Relaxed structures from a DFT study of Cu substituting for W at the (114)[1-10] symmetric tilt grain boundary in C11b WSi2

They can include metastable forms and reference structures, such as a clean host or a free molecule. Learned potentials proposed many of the starting structures, and made any amorphous part.

A slab (CuSi96W47), relaxed in r2SCAN with the first 24 atoms held:
144
Lattice="6.8128 -5.9878 0 6.8128 5.9878 0 0 0 37.21" pbc="T T F"
Si 1.984 0.124 16.901
Si 6.526 0.124 16.901
Si 11.068 0.124 16.901
Si 6.538 -2.527 17.208
Si 4.267 3.461 17.208
Si 8.809 3.461 17.208
W 6.48 -5.102 17.763
W 4.209 0.886 17.763
W 8.751 0.886 17.763
Si 4.564 -1.54 18.155
Si 9.106 -1.54 18.155
Si 6.835 4.448 18.155
Si 7.688 -3.392 19.041
Si 5.416 2.596 19.041
Si 9.958 2.596 19.041
W 2.389 -0.975 19.374
W 6.931 -0.975 19.374
W 11.473 -0.975 19.374
Si 2.749 1.519 19.88
Si 7.291 1.519 19.88
Si 11.833 1.519 19.88
Si 4.812 -1.76 20.519
Si 9.355 -1.76 20.519
Si 7.083 4.228 20.519
Si 6.554 -5.511 6.496
Si 4.283 0.476 6.496
Si 8.825 0.477 6.496
W 2.011 0.801 7.521
W 6.553 0.801 7.521
W 11.095 0.801 7.521
Si 1.989 -1.67 7.926
Si 6.531 -1.67 7.926
Si 11.073 -1.67 7.926
Si 6.547 -4.018 8.267
Si 4.276 1.97 8.267
Si 8.818 1.97 8.267
W 4.268 -0.77 8.922
W 8.81 -0.77 8.922
W 6.539 5.218 8.922
Si 4.272 -3.314 9.293
Si 8.814 -3.314 9.293
Si 6.543 2.674 9.293
Si 1.999 0.069 9.886
Si 6.541 0.069 9.886
Si 11.083 0.069 9.886
W 6.542 -2.485 10.414
W 4.271 3.503 10.414
W 8.813 3.503 10.414
Si 6.541 -5.044 10.832
Si 4.27 0.944 10.832
Si 8.812 0.944 10.832
Si 4.27 -1.641 11.351
Si 8.812 -1.641 11.351
Si 6.541 4.347 11.351
W 8.813 -4.191 11.863
W 6.542 1.796 11.863
W 11.084 1.796 11.863
Si 1.999 -0.769 12.36
Si 6.541 -0.769 12.36
Si 11.083 -0.769 12.36
Si 6.542 -3.347 12.845
Si 4.271 2.641 12.845
Si 8.813 2.641 12.845
W 4.27 0.079 13.333
W 8.812 0.079 13.333
W 13.354 0.079 13.333
Si 4.269 -2.494 13.857
Si 8.811 -2.494 13.857
Si 6.54 3.494 13.857
Si 2 0.923 14.329
Si 6.542 0.923 14.329
Si 11.084 0.923 14.329
W 1.998 -1.629 14.84
W 6.54 -1.629 14.84
W 11.082 -1.629 14.84
Si 6.549 -4.224 15.323
Si 4.278 1.764 15.323
Si 8.82 1.763 15.323
Si 4.258 -0.766 15.773
Si 8.8 -0.766 15.773
Si 6.529 5.222 15.773
W 4.295 -3.345 16.298
W 8.837 -3.345 16.298
W 6.566 2.643 16.298
W 7.212 -5.218 20.923
W 4.941 0.768 20.926
W 9.482 0.769 20.926
Si 7.105 -2.658 21.406
Si 4.834 3.328 21.407
Si 9.376 3.328 21.407
Si 2.625 -0.076 21.881
Si 7.168 -0.079 21.882
Si 11.708 -0.075 21.881
W 4.874 -3.503 22.367
W 9.414 -3.503 22.368
W 7.143 2.483 22.373
Si 4.884 -0.914 22.924
Si 9.436 -0.914 22.924
Si 7.159 5.071 22.913
Si 7.149 -4.346 23.365
Si 4.875 1.633 23.366
Si 9.421 1.634 23.366
W 2.617 -1.788 23.855
W 7.163 -1.784 23.866
W 4.894 4.201 23.855
Si 2.608 0.781 24.379
Si 7.155 0.776 24.381
Si 11.702 0.781 24.378
Si 7.158 3.344 24.847
Si 4.886 -2.637 24.859
Si 9.43 -2.637 24.859
W 0.344 -0.067 25.344
W 4.88 -0.069 25.366
W 9.435 -0.068 25.366
Si 7.158 -3.495 25.865
Si 4.896 2.488 25.859
Si 9.418 2.488 25.859
Si 7.157 -0.889 26.342
Si 2.623 -0.912 26.371
Si 11.691 -0.912 26.371
W 2.608 1.649 26.799
W 7.158 1.628 26.811
W 11.709 1.649 26.8
Si 4.86 -1.799 27.349
Si 7.159 4.19 27.295
Si 9.451 -1.801 27.351
Si 7.158 -5.23 27.828
Si 4.907 0.8 27.955
Si 9.407 0.801 27.954
Cu 7.154 -2.566 28.145
W 4.947 3.362 28.248
W 9.368 3.361 28.251
Si 2.592 0.117 28.932
Si 11.724 0.102 28.922
Si 7.158 0.197 29.135
Si 4.636 -3.53 29.339
Si 7.151 2.492 29.303
Si 2.884 2.459 29.355
W 4.923 -1.135 29.709
W 9.395 -1.13 29.709
W 7.162 4.935 29.679
Si 7.16 -1.577 30.667
Si 2.629 -1.395 30.701
Si 11.69 -1.397 30.703
